Relaxed structures from a DFT study of interstitial H near the interface of HfO2/SiO2 on Si(110)

They can include metastable forms and reference structures, such as a clean host or a free molecule. Learned potentials proposed many of the starting structures, and made any amorphous part.

A periodic cell (H5Hf34O130Si122, charge +1), relaxed in HSE06:
291
Lattice="10.8885 0 0 0 11.549 0 -0.6497 0.8591 35.8661" pbc="T T T"
Si 2.405 5.838 0.181
Si 6.769 3.935 0.349
Si 8.024 5.982 0.284
Si 1.186 7.893 0.34
Si 6.719 7.959 0.278
Si 2.543 9.852 0.273
Si 7.92 10.016 0.357
Si 8.116 2.028 0.529
Si 2.587 2.118 0.485
Si 1.225 0.214 0.561
Si 6.517 0.352 0.553
Si 1.115 3.929 0.55
Si 3.934 5.95 2.087
Si 5.309 7.895 2.195
Si 3.896 9.79 2.235
Si 5.359 4.055 2.272
Si 9.342 5.966 2.277
Si 10.727 7.902 2.297
Si 9.337 9.838 2.284
Si 5.189 0.194 2.421
Si 9.441 2.09 2.431
Si 3.938 2.167 2.387
Si 10.764 0.161 2.453
Si 10.701 4.045 2.456
Si 2.599 5.978 4.119
Si 6.665 4.065 4.228
Si 8.012 5.988 4.213
Si 1.197 7.882 4.217
Si 6.622 7.884 4.171
Si 2.573 9.787 4.205
Si 7.998 9.799 4.221
Si 1.254 0.179 4.303
Si 6.648 0.178 4.257
Si 7.989 2.114 4.268
Si 2.548 2.151 4.275
Si 1.214 4.083 4.314
Si 5.291 4.061 6.136
Si 3.921 5.976 6.098
Si 9.366 5.986 6.141
Si 5.286 7.889 6.106
Si 3.942 9.811 6.133
Si 9.367 9.807 6.149
Si 5.284 0.197 6.157
Si 10.727 0.191 6.16
Si 3.941 2.135 6.162
Si 9.375 2.128 6.184
Si 10.729 4.067 6.226
Si 10.747 7.89 6.156
Si 1.234 0.197 8.029
Si 7.995 5.987 8.045
Si 6.617 7.893 8.038
Si 6.64 0.207 8.07
Si 2.579 2.135 8.078
Si 8.007 2.134 8.11
Si 1.217 4.054 8.144
Si 6.645 4.055 8.062
Si 2.586 5.967 8.069
Si 1.237 7.905 8.066
Si 2.59 9.825 8.069
Si 7.982 9.812 8.067
Si 9.422 6.006 9.907
Si 10.706 11.737 9.869
Si 3.9 2.146 10.026
Si 9.414 2.131 10.016
Si 5.314 4.036 10.004
Si 3.922 5.94 10.033
Si -0.13 7.926 9.972
Si 5.253 7.894 9.96
Si 3.917 9.835 10.033
Si 9.362 9.824 9.974
Si 5.273 11.761 9.978
Si -0.155 4.081 10.074
Si 6.863 4.034 11.8
Si 8.094 6.01 11.797
Si 6.709 7.891 11.789
Si 1.131 11.747 11.754
Si 6.678 11.781 11.848
Si 2.377 2.183 11.856
Si 1.25 7.882 11.882
Si 8.039 9.835 11.932
Si 8.114 2.069 11.979
Si 2.551 5.954 11.988
Si 2.527 9.858 11.97
Si 1.037 4.084 12.129
Si 5.382 4.118 13.525
Si 5.165 0.452 13.599
Si 3.847 2.36 13.601
Si 5.389 8.025 13.69
Si 4.105 9.943 13.743
Si -0.129 11.727 13.698
Si 4.08 6.023 13.796
Si 9.286 6.011 13.8
Si -0.074 7.8 13.787
Si 9.49 9.705 13.833
Si 9.23 1.916 14.109
Si 10.448 4.01 14.147
O 1.23 11.874 14.677
H 5.895 0.703 14.843
H 8.297 6.221 14.894
O 6.343 8.354 14.992
O 3.309 2.799 15.134
O 5.647 3.98 15.196
O 0.829 7.823 15.197
O 3.518 5.495 15.289
O 8.743 9.366 15.275
O 8.263 1.498 15.411
O 3.854 9.746 15.374
O 0.24 4.254 15.665
Si 4.124 4.056 15.834
Si 7.273 9.263 15.937
O 6.848 10.821 16.132
Si 1.25 11.554 16.244
O 0.427 10.172 16.398
Si 7.627 0.613 16.63
Si 0.927 8.645 16.571
Si 3.442 9.939 16.897
O 2.688 11.374 16.945
O 0.502 1.168 17.02
Si -0.135 4.527 17.197
O 2.421 8.704 17.192
O 4.066 3.955 17.43
O 9.399 5.411 17.373
O 7.202 8.545 17.375
O 6.561 1.456 17.543
O -0.037 8.05 17.698
O 8.79 11.669 17.655
O 10.42 3.194 18.045
O 1.051 5.277 18.013
O 4.523 9.955 18.108
Si 0.482 1.958 18.397
Si 8.653 5.793 18.726
O 7.06 5.922 18.688
O 1.939 2.346 19.009
Si 6.54 1.841 19.119
O 8.99 7.369 19.174
Hf 6.868 7.982 19.188
Si 10.493 8.036 19.245
Hf 3.657 3.764 19.33
O 7.326 3.203 19.376
Hf 9.142 11.166 19.498
O -0.097 1.048 19.647
Si 1.246 5.575 19.612
O 4.785 7.954 19.685
Si 4.241 9.532 19.663
O 5.028 2.102 19.759
O 2.833 5.61 19.84
O 7.737 9.647 19.946
O 7.283 0.649 19.987
O 0.585 7.013 20.011
O 10.391 9.471 19.987
O 9.005 5.033 20.113
O 2.753 9.852 20.15
O 0.578 4.409 20.504
O 5.019 4.824 20.52
Hf 7 4.604 20.735
O 5.254 10.17 20.749
Hf 1.628 1.498 21.056
O 3.003 2.991 21.122
O 6.688 6.777 21.056
Hf 4.495 6.692 21.421
O 9.058 11.321 21.544
Hf 6.936 10.808 21.616
O 3.185 0.53 21.831
Hf 4.601 2.159 21.949
Hf 10.098 4.711 21.942
O 3.098 8.009 22.043
O 0.739 11.248 21.982
O 6.395 3.114 22.089
O 9.524 7.501 22.128
Hf 2.484 10.039 22.147
Hf 10.001 9.475 22.249
O 8.071 5.077 22.53
O 5.659 12.064 22.62
O 9.438 2.937 22.738
O 7.822 9.293 22.717
O 1.006 2.213 22.798
O 3.41 5.63 22.815
Hf 7.726 7.16 22.847
O 0.952 8.819 22.949
O 0.52 5.61 23.008
Hf 10.146 0.933 23.206
O 5.606 7.463 23.156
Hf 1.794 7.025 23.467
O 3.762 2.938 23.72
O 8.206 0.98 23.832
Hf 7.574 2.925 23.765
O 3.749 10.039 23.802
O 9.874 10.571 23.91
O 5.979 4.701 24.499
Hf 4.016 4.872 24.532
Hf 4.894 11.728 24.515
O 6.218 10.189 24.639
Hf 1.887 2.362 24.715
Hf 4.875 8.539 24.671
O 6.048 1.89 24.839
O 8.33 6.64 24.772
O 3.34 7.152 24.882
O 0.162 1.253 24.996
O 3.07 0.826 25.228
O 2.116 4.332 25.297
Hf 8.252 10.573 25.283
O 0.71 6.847 25.378
O 7.936 3.508 25.689
O 9.564 9.144 25.888
O 5.886 7.11 26.047
Hf 7.147 5.429 26.053
Hf 9.783 7.304 26.106
O 8.87 12.034 26.402
O 5.135 11.822 26.58
O 3.934 5.467 26.7
O 4.546 9.252 26.734
Hf 6.422 2.324 26.756
Hf 1.769 5.739 26.821
O 1.585 2.092 26.866
O 7.36 9.957 27.022
Hf -0.148 12.109 27.007
O 4.401 2.571 27.263
O 1.677 10.861 27.342
Hf 3.179 0.808 27.393
O 8.555 6.175 27.377
O 6.253 4.236 27.487
Hf 4.492 7.359 27.485
O 0.147 4.733 27.564
O 2.479 7.581 27.659
Hf 5.795 10.447 27.904
O -0.125 7.445 27.971
Hf 1.09 9.065 28.266
O 6.709 1.241 28.415
O -0.47 1.806 28.428
Hf 4.389 4.207 28.441
O 10.335 10.465 28.443
O 2.455 4.579 28.477
Hf 1.016 3.068 28.665
H 6.728 8.283 28.845
O 5.795 8.518 28.945
Hf 9.778 5.679 28.996
O 4.177 11.416 29.012
O 4.911 6.13 29.096
O 2.571 1.841 29.26
O 8.25 4.631 29.721
Si 9.489 10.595 29.83
O 7.979 11.174 29.758
Si 7.234 1.05 29.944
O 0.173 4.298 30.133
O 1.643 8.98 30.093
O 4.643 3.296 30.33
O 9.239 9.098 30.287
O 8.24 2.17 30.471
Hf 4.015 1.127 30.587
O 9.771 6.706 30.683
Hf 5.371 7.09 30.792
O -0.511 11.471 30.839
O 5.95 0.886 30.886
Si 8.151 3.694 31.021
O 7.255 7.489 31.045
O 3.96 8.361 31.148
Si 8.818 7.871 31.23
Si 2.376 8.45 31.449
O 0.43 2.26 31.664
Si 0.038 3.84 31.704
O 6.78 3.85 31.849
Si 5.182 3.959 31.756
O 4.825 5.519 31.825
O 1.826 6.995 31.888
Si -0.245 0.844 32.127
O 9.362 3.979 32.072
O 3.24 11.76 32.117
O 1.07 4.636 32.651
O 2.105 9.438 32.677
O 4.428 3.012 32.837
O 9.005 8.351 32.755
O 9.257 1.083 32.915
Si 2.268 10.974 33.147
O 0.811 11.65 33.071
Si 1.277 6.173 33.169
O -0.189 6.625 33.629
Si 9.587 7.681 34.093
Si 8.971 1.129 34.507
Si 4.361 3.009 34.478
O 2.257 6.391 34.457
O 2.725 10.927 34.703
O 8.162 2.47 34.934
O 2.819 3.041 34.942
O 5.135 4.365 34.937
O 8.415 6.893 34.869
H 5.174 8.797 34.947
O 8.193 11.312 34.913
O 5.042 1.648 35.03
O -0.61 8.819 35.002
O -0.477 1.231 35.19
H -0.475 4.622 35.273

A periodic cell (H5Hf34O130Si122, net moment 1 μB), relaxed in HSE06:
291
Lattice="10.8885 0 0 0 11.549 0 -0.6497 0.8591 35.8661" pbc="T T T"
Si 2.4 5.861 0.176
Si 2.549 9.867 0.243
Si 8.022 6.005 0.288
Si 1.177 7.915 0.32
Si 6.714 7.98 0.266
Si 7.906 10.045 0.337
Si 6.767 3.968 0.357
Si 6.503 0.388 0.52
Si 2.594 2.144 0.469
Si 8.111 2.055 0.519
Si 1.114 3.947 0.542
Si 1.24 0.232 0.558
Si 3.929 5.969 2.081
Si 5.307 7.913 2.185
Si 3.891 9.805 2.218
Si 5.355 4.074 2.274
Si 9.341 5.986 2.276
Si 10.723 7.924 2.282
Si 9.33 9.861 2.266
Si 5.183 0.212 2.396
Si 10.77 0.176 2.447
Si 9.442 2.104 2.419
Si 3.936 2.185 2.377
Si 10.698 4.062 2.446
Si 2.592 5.993 4.108
Si 6.642 0.191 4.235
Si 6.663 4.078 4.223
Si 8.009 6.002 4.206
Si 1.192 7.898 4.203
Si 6.619 7.899 4.159
Si 2.571 9.8 4.191
Si 7.995 9.814 4.205
Si 1.25 0.191 4.3
Si 7.986 2.125 4.253
Si 2.543 2.164 4.263
Si 1.209 4.095 4.303
Si 5.28 0.205 6.138
Si 3.936 2.143 6.148
Si 5.286 4.069 6.126
Si 3.915 5.985 6.085
Si 9.361 5.995 6.132
Si 5.281 7.897 6.091
Si 10.742 7.9 6.141
Si 3.937 9.819 6.118
Si 9.361 9.816 6.135
Si 10.722 0.199 6.151
Si 9.368 2.136 6.17
Si 10.723 4.074 6.212
Si 1.228 0.2 8.018
Si 7.988 5.991 8.032
Si 6.61 7.896 8.021
Si 6.633 0.21 8.053
Si 2.574 2.138 8.063
Si 8 2.137 8.094
Si 1.211 4.056 8.13
Si 6.638 4.059 8.05
Si 2.579 5.97 8.055
Si 1.23 7.909 8.05
Si 2.584 9.829 8.053
Si 7.975 9.815 8.051
Si 9.416 6.003 9.892
Si 5.245 7.892 9.94
Si 10.698 11.736 9.854
Si 3.893 2.144 10.01
Si 9.405 2.13 10
Si 5.307 4.035 9.991
Si 3.915 5.938 10.018
Si -0.138 7.925 9.954
Si 3.909 9.833 10.017
Si 9.353 9.823 9.959
Si 5.266 11.76 9.963
Si -0.162 4.079 10.057
Si 1.121 11.742 11.738
Si 2.367 2.177 11.837
Si 6.855 4.027 11.785
Si 8.086 6.003 11.779
Si 6.703 7.884 11.764
Si 6.668 11.774 11.835
Si 1.243 7.874 11.861
Si 8.031 9.829 11.917
Si 8.106 2.062 11.962
Si 2.544 5.946 11.972
Si 2.516 9.851 11.951
Si 1.027 4.077 12.112
Si 5.374 4.108 13.509
Si 5.151 0.44 13.585
Si 3.838 2.351 13.581
Si 5.382 8.013 13.66
Si 4.094 9.928 13.721
Si -0.138 11.718 13.682
Si 4.072 6.011 13.781
Si 9.277 6 13.781
Si -0.082 7.787 13.764
Si 9.485 9.693 13.816
Si 9.217 1.903 14.092
Si 10.437 3.996 14.128
O 1.224 11.867 14.654
H 5.872 0.685 14.835
H 8.288 6.212 14.874
O 6.347 8.346 14.946
O 3.296 2.792 15.107
O 5.635 3.966 15.177
O 0.823 7.801 15.168
O 3.512 5.483 15.271
O 8.743 9.342 15.253
O 3.847 9.712 15.346
O 8.244 1.484 15.383
O 0.235 4.232 15.636
Si 4.113 4.041 15.824
Si 7.27 9.239 15.915
O 6.85 10.8 16.097
Si 1.246 11.535 16.221
O 0.424 10.151 16.355
Si 0.914 8.622 16.546
Si 7.621 0.593 16.611
Si 3.435 9.908 16.872
O 2.688 11.347 16.909
O 0.504 1.144 17.001
Si -0.143 4.501 17.173
O 2.409 8.677 17.161
O 9.389 5.38 17.336
O 7.188 8.503 17.334
O 4.052 3.928 17.412
O 6.542 1.427 17.512
O 8.792 11.66 17.623
O -0.056 8.032 17.665
O 10.416 3.165 18.012
O 1.042 5.258 17.974
O 4.514 9.919 18.077
Si 0.479 1.932 18.383
O 7.05 5.897 18.628
Si 8.638 5.761 18.692
O 1.935 2.32 18.99
Si 6.523 1.814 19.093
O 8.982 7.336 19.142
Hf 6.857 7.948 19.163
Si 10.48 8.008 19.218
O 7.309 3.18 19.328
Hf 3.655 3.724 19.327
Hf 9.126 11.142 19.477
O -0.103 1.021 19.625
Si 1.24 5.546 19.578
Si 4.229 9.494 19.637
O 5.016 2.067 19.734
O 4.778 7.92 19.654
O 2.825 5.572 19.805
O 7.724 9.634 19.865
O 7.272 0.626 19.953
O 0.585 6.988 19.967
O 10.379 9.447 19.951
O 8.992 4.997 20.073
O 2.741 9.813 20.12
O 0.567 4.378 20.459
O 5.016 4.796 20.487
Hf 6.992 4.564 20.709
O 5.245 10.143 20.707
O 6.701 6.734 20.998
Hf 1.615 1.469 21.054
O 3.003 2.954 21.111
Hf 4.493 6.656 21.407
O 9.04 11.298 21.515
Hf 6.92 10.775 21.583
O 3.176 12.039 21.783
Hf 10.094 4.672 21.911
Hf 4.593 2.111 21.963
O 6.39 3.074 22.048
O 3.094 7.978 22.012
O 0.725 11.208 21.972
O 9.546 7.462 22.089
Hf 2.489 10.006 22.13
Hf 9.995 9.446 22.219
O 8.075 5.041 22.504
O 7.793 9.223 22.581
O 5.66 12.015 22.613
O 9.447 2.894 22.69
O 1.014 2.167 22.804
O 3.401 5.589 22.778
Hf 7.736 7.135 22.797
O 0.951 8.792 22.929
O 0.519 5.562 22.971
O 5.608 7.405 23.09
Hf 10.139 0.89 23.223
Hf 1.783 6.987 23.436
O 3.758 2.902 23.703
Hf 7.575 2.912 23.739
O 3.785 10.026 23.749
O 8.232 0.987 23.865
O 9.796 10.505 23.879
O 5.977 4.689 24.442
Hf 4.012 4.849 24.515
Hf 4.879 8.496 24.61
O 6.28 10.129 24.619
Hf 4.966 11.682 24.562
Hf 1.911 2.306 24.719
O 8.332 6.72 24.739
O 6.053 1.874 24.793
O 3.334 7.117 24.819
O 0.199 1.164 24.993
O 3.129 0.787 25.241
O 2.091 4.286 25.253
O 0.691 6.808 25.347
Hf 8.275 10.539 25.396
O 7.947 3.524 25.637
Hf 7.145 5.45 26.003
O 5.863 7.091 25.988
O 9.679 9.196 25.974
Hf 9.798 7.324 26.103
O 8.903 12.023 26.453
O 3.896 5.419 26.641
O 4.503 9.233 26.581
O 5.242 11.81 26.622
Hf 6.441 2.35 26.734
Hf 1.757 5.684 26.79
O 1.603 2.061 26.87
Hf -0.094 12.081 27.035
O 7.359 9.872 27.07
O 4.41 2.569 27.201
O 8.585 6.137 27.314
Hf 3.249 0.809 27.397
O 6.232 4.278 27.401
Hf 4.457 7.344 27.449
O 1.735 10.843 27.362
O 0.147 4.687 27.561
O 2.444 7.549 27.595
Hf 5.708 10.216 27.903
O -0.128 7.428 27.968
Hf 1.117 9.047 28.26
Hf 4.401 4.196 28.416
O 6.841 1.618 28.493
O -0.422 1.772 28.464
O 2.461 4.564 28.46
O -0.493 10.467 28.474
Hf 1.039 3.059 28.686
O 5.338 8.513 28.924
Hf 9.771 5.685 28.97
O 4.904 6.073 29.02
O 4.284 11.445 29.001
O 2.63 1.842 29.252
O 8.258 4.633 29.721
O 8.058 11.298 29.68
Si 9.529 10.658 29.84
Si 7.318 1.161 29.954
O 0.194 4.348 30.124
O 1.744 8.965 30.064
O 4.677 3.305 30.315
O 9.257 9.193 30.36
Hf 4.101 1.149 30.575
O 8.336 2.204 30.62
O 9.732 6.755 30.633
Hf 5.363 7.237 30.624
O 6.027 0.921 30.884
O -0.451 11.509 30.862
O 7.228 7.584 31.01
Si 8.173 3.753 31.062
Si 8.789 7.918 31.203
O 3.989 8.4 31.369
Si 2.397 8.496 31.484
O 0.431 2.33 31.642
Si 0.053 3.911 31.695
Si 5.195 4.058 31.709
O 4.845 5.606 31.695
O 6.791 3.909 31.87
O 1.792 7.056 31.908
Si -0.214 0.912 32.127
O 9.391 4.094 32.099
O 3.298 11.792 32.117
O 1.999 9.528 32.647
O 1.103 4.674 32.652
O 4.432 3.128 32.82
O 8.983 8.322 32.757
H 6.23 10.162 32.796
O 9.291 1.117 32.931
Si 2.287 11.039 33.129
O 0.869 11.8 33.106
Si 1.289 6.208 33.175
O -0.177 6.629 33.672
Si 9.58 7.681 34.087
Si 4.364 3.077 34.447
Si 8.972 1.161 34.505
O 2.273 6.42 34.467
O 2.75 10.94 34.692
O 8.154 2.499 34.927
O 2.823 3.083 34.933
O 8.425 6.891 34.892
H 5.158 8.803 34.946
O 8.189 11.343 34.905
O 5.045 1.71 35
O 5.125 4.424 34.955
O -0.63 8.835 34.997
O -0.499 1.265 35.231
H -0.481 4.63 35.273

A periodic cell (H5Hf34O130Si122, charge -1), relaxed in HSE06:
291
Lattice="10.8885 0 0 0 11.549 0 -0.6497 0.8591 35.8661" pbc="T T T"
Si 2.391 5.872 0.179
Si 2.567 9.856 0.241
Si 8.025 5.995 0.326
Si 1.16 7.924 0.319
Si 6.711 7.967 0.261
Si 7.883 10.044 0.306
Si 6.767 3.965 0.379
Si 6.486 0.396 0.497
Si 8.113 2.043 0.491
Si 2.576 2.147 0.459
Si 1.102 3.955 0.538
Si 1.243 0.216 0.55
Si 3.92 5.965 2.086
Si 5.304 7.906 2.184
Si 3.887 9.799 2.228
Si 9.321 9.866 2.245
Si 5.344 4.064 2.287
Si 9.337 5.986 2.306
Si 10.714 7.928 2.287
Si 5.178 0.209 2.386
Si 10.782 0.167 2.45
Si 9.444 2.091 2.4
Si 3.919 2.177 2.374
Si 10.69 4.057 2.446
Si 2.584 5.987 4.112
Si 6.634 0.187 4.228
Si 7.986 2.116 4.24
Si 6.656 4.068 4.231
Si 8 5.995 4.225
Si 1.184 7.895 4.207
Si 6.614 7.895 4.16
Si 2.568 9.794 4.201
Si 7.99 9.812 4.193
Si 1.244 0.182 4.312
Si 2.536 2.155 4.267
Si 1.202 4.087 4.304
Si 5.276 0.198 6.136
Si 5.28 4.059 6.133
Si 3.908 5.977 6.088
Si 9.354 5.986 6.145
Si 5.275 7.89 6.092
Si 10.734 7.893 6.145
Si 3.932 9.811 6.126
Si 9.35 9.809 6.131
Si 10.713 0.19 6.159
Si 3.929 2.133 6.151
Si 9.36 2.127 6.167
Si 10.716 4.065 6.214
Si 7.981 5.98 8.043
Si 6.602 7.886 8.024
Si 1.219 11.738 8.025
Si 6.625 0.2 8.054
Si 2.566 2.126 8.066
Si 7.993 2.127 8.094
Si 1.203 4.045 8.132
Si 6.63 4.048 8.058
Si 2.572 5.96 8.058
Si 1.222 7.899 8.055
Si 2.577 9.819 8.06
Si 7.967 9.805 8.051
Si 9.408 5.991 9.9
Si 5.236 7.881 9.943
Si 10.689 11.723 9.86
Si 3.883 2.131 10.014
Si 9.396 2.117 10.003
Si 5.298 4.022 9.998
Si 3.905 5.926 10.023
Si -0.145 7.913 9.96
Si 3.899 9.821 10.025
Si 9.343 9.811 9.962
Si 5.258 11.747 9.965
Si -0.169 4.066 10.06
Si 1.109 11.727 11.745
Si 2.356 2.163 11.839
Si 6.846 4.013 11.791
Si 8.077 5.989 11.784
Si 6.693 7.87 11.765
Si 6.658 11.759 11.838
Si 1.233 7.861 11.867
Si 8.023 9.814 11.923
Si 8.096 2.046 11.966
Si 2.534 5.932 11.977
Si 2.507 9.838 11.961
Si 1.016 4.063 12.117
Si 5.362 4.092 13.514
Si 5.141 0.425 13.588
Si 3.827 2.336 13.581
Si 5.375 7.998 13.664
Si 4.088 9.912 13.732
Si -0.148 11.703 13.691
Si 4.063 5.996 13.787
Si 9.266 5.984 13.787
Si -0.091 7.77 13.773
Si 9.477 9.677 13.827
Si 9.201 1.884 14.101
Si 10.42 3.977 14.134
O 1.214 11.857 14.655
H 5.866 0.676 14.834
H 8.275 6.198 14.877
O 6.349 8.331 14.937
O 3.282 2.778 15.101
O 5.621 3.946 15.177
O 0.814 7.776 15.172
O 3.503 5.465 15.271
O 8.736 9.319 15.258
O 8.23 1.466 15.385
O 3.851 9.69 15.354
O 0.215 4.21 15.636
Si 4.099 4.021 15.834
Si 7.261 9.221 15.927
O 6.844 10.785 16.087
Si 1.238 11.517 16.225
O 0.421 10.128 16.338
Si 7.613 0.572 16.624
Si 0.906 8.601 16.552
Si 3.43 9.889 16.883
O 2.684 11.327 16.9
O 0.495 1.121 17.006
Si -0.172 4.474 17.177
O 2.403 8.657 17.157
O 9.357 5.348 17.327
O 7.17 8.481 17.335
O 4.036 3.9 17.414
O 6.531 1.404 17.516
O 8.787 11.637 17.623
O -0.066 8.019 17.668
O 10.394 3.132 18.005
O 1.007 5.242 17.967
O 4.505 9.903 18.084
Si 0.466 1.909 18.393
O 7.029 5.885 18.61
Si 8.613 5.738 18.689
O 1.919 2.303 18.991
Si 6.509 1.794 19.102
O 8.972 7.312 19.133
Hf 6.844 7.927 19.182
Si 10.466 7.985 19.225
O 7.292 3.164 19.322
Hf 3.648 3.701 19.346
Hf 9.105 11.117 19.492
O -0.116 0.996 19.628
Si 1.218 5.513 19.575
O 5.004 2.043 19.736
O 4.773 7.908 19.662
Si 4.224 9.48 19.651
O 2.801 5.535 19.783
O 7.711 9.62 19.852
O 7.26 0.608 19.958
O 0.572 6.961 19.964
O 10.367 9.424 19.952
O 8.971 4.975 20.068
O 2.734 9.793 20.124
O 0.541 4.346 20.452
O 5.008 4.789 20.482
Hf 6.978 4.54 20.72
O 5.242 10.136 20.711
O 6.71 6.714 20.988
Hf 1.596 1.447 21.071
O 2.993 2.931 21.116
Hf 4.5 6.647 21.439
O 9.022 11.28 21.521
Hf 6.907 10.763 21.613
O 3.161 12.016 21.773
Hf 10.079 4.658 21.918
Hf 4.581 2.082 21.99
O 3.088 7.961 22.017
O 0.708 11.183 21.985
O 6.376 3.054 22.05
O 9.545 7.436 22.097
Hf 2.482 9.988 22.144
Hf 9.987 9.425 22.235
O 8.063 5.024 22.508
O 7.776 9.185 22.546
O 5.649 11.997 22.64
O 9.445 2.886 22.7
O 1.009 2.136 22.824
O 3.399 5.558 22.764
Hf 7.729 7.113 22.813
O 0.945 8.771 22.942
O 0.523 5.531 22.964
O 5.605 7.36 23.086
Hf 10.121 0.871 23.261
Hf 1.779 6.959 23.442
O 3.761 2.878 23.707
O 3.789 10.022 23.735
Hf 7.561 2.912 23.764
O 8.226 0.993 23.882
O 9.75 10.475 23.884
O 5.994 4.651 24.443
Hf 4.027 4.839 24.518
Hf 4.878 8.504 24.628
O 6.302 10.104 24.607
Hf 4.983 11.66 24.624
Hf 1.911 2.281 24.737
O 8.339 6.73 24.749
O 6.056 1.855 24.822
O 3.328 7.061 24.809
O 0.196 1.136 25.02
O 2.086 4.265 25.224
O 3.142 0.778 25.26
O 0.67 6.789 25.343
Hf 8.268 10.498 25.484
O 7.964 3.507 25.651
Hf 7.152 5.429 26.029
O 5.865 7.045 25.959
O 9.743 9.225 26.024
Hf 9.801 7.339 26.121
O 4.442 9.184 26.499
O 8.9 12.009 26.503
O 3.897 5.369 26.62
O 5.267 11.797 26.669
Hf 6.455 2.306 26.777
Hf 1.757 5.648 26.767
O 1.604 2.071 26.886
O 7.337 9.783 27.083
Hf -0.089 12.073 27.078
O 4.431 2.56 27.224
O 8.594 6.139 27.317
O 1.743 10.851 27.348
Hf 3.258 0.822 27.424
O 6.26 4.244 27.421
Hf 4.418 7.34 27.387
O 0.143 4.707 27.576
O 2.4 7.5 27.562
O -0.159 7.471 27.994
Hf 5.754 10.233 28.066
Hf 1.155 9.051 28.247
Hf 4.41 4.209 28.427
O 6.86 1.544 28.526
O -0.391 1.772 28.505
O 2.464 4.589 28.464
O -0.409 10.47 28.561
Hf 1.051 3.083 28.71
O 5.122 8.486 28.878
Hf 9.786 5.754 28.992
O 4.946 6.07 28.984
O 4.212 11.48 29.027
O 2.655 1.918 29.284
O 8.226 4.811 29.786
H 6.441 10.339 29.768
O 8.415 11.585 29.853
Si 7.376 1.225 30.02
O 1.812 8.975 30.043
Si 9.729 10.739 29.982
O 0.177 4.388 30.136
O 4.719 3.357 30.33
Hf 4.163 1.179 30.587
O 8.285 2.396 30.648
O 9.779 6.859 30.641
Hf 5.363 7.315 30.567
O 9.32 9.33 30.564
O 7.246 7.625 30.919
O 6.076 1.032 30.958
O -0.112 11.492 30.97
Si 8.145 3.917 31.116
Si 8.785 7.979 31.218
O 4.027 8.46 31.438
Si 2.437 8.571 31.491
O 0.447 2.414 31.705
Si 0.045 3.986 31.715
Si 5.182 4.159 31.712
O 4.783 5.693 31.659
O 1.807 7.148 31.945
O 6.777 4.085 31.954
O 9.395 4.211 32.143
Si -0.077 0.961 32.202
O 3.386 11.857 32.176
O 1.988 9.64 32.612
O 1.122 4.746 32.651
O 4.421 3.221 32.828
O 8.867 8.254 32.819
O 9.366 1.086 32.926
Si 1.313 6.269 33.181
Si 2.367 11.103 33.167
O 1.004 11.966 33.265
O -0.148 6.677 33.709
Si 9.562 7.673 34.118
Si 4.351 3.123 34.441
Si 8.953 1.138 34.477
O 2.293 6.45 34.488
O 2.83 10.895 34.73
O 8.136 2.486 34.889
O 2.811 3.112 34.935
H 5.159 8.772 34.941
O 8.134 11.332 34.852
O 5.026 1.747 34.993
O 5.105 4.457 34.992
O 8.472 6.842 34.976
O 10.224 8.856 35.017
O -0.574 1.221 35.303
H -0.496 4.637 35.272
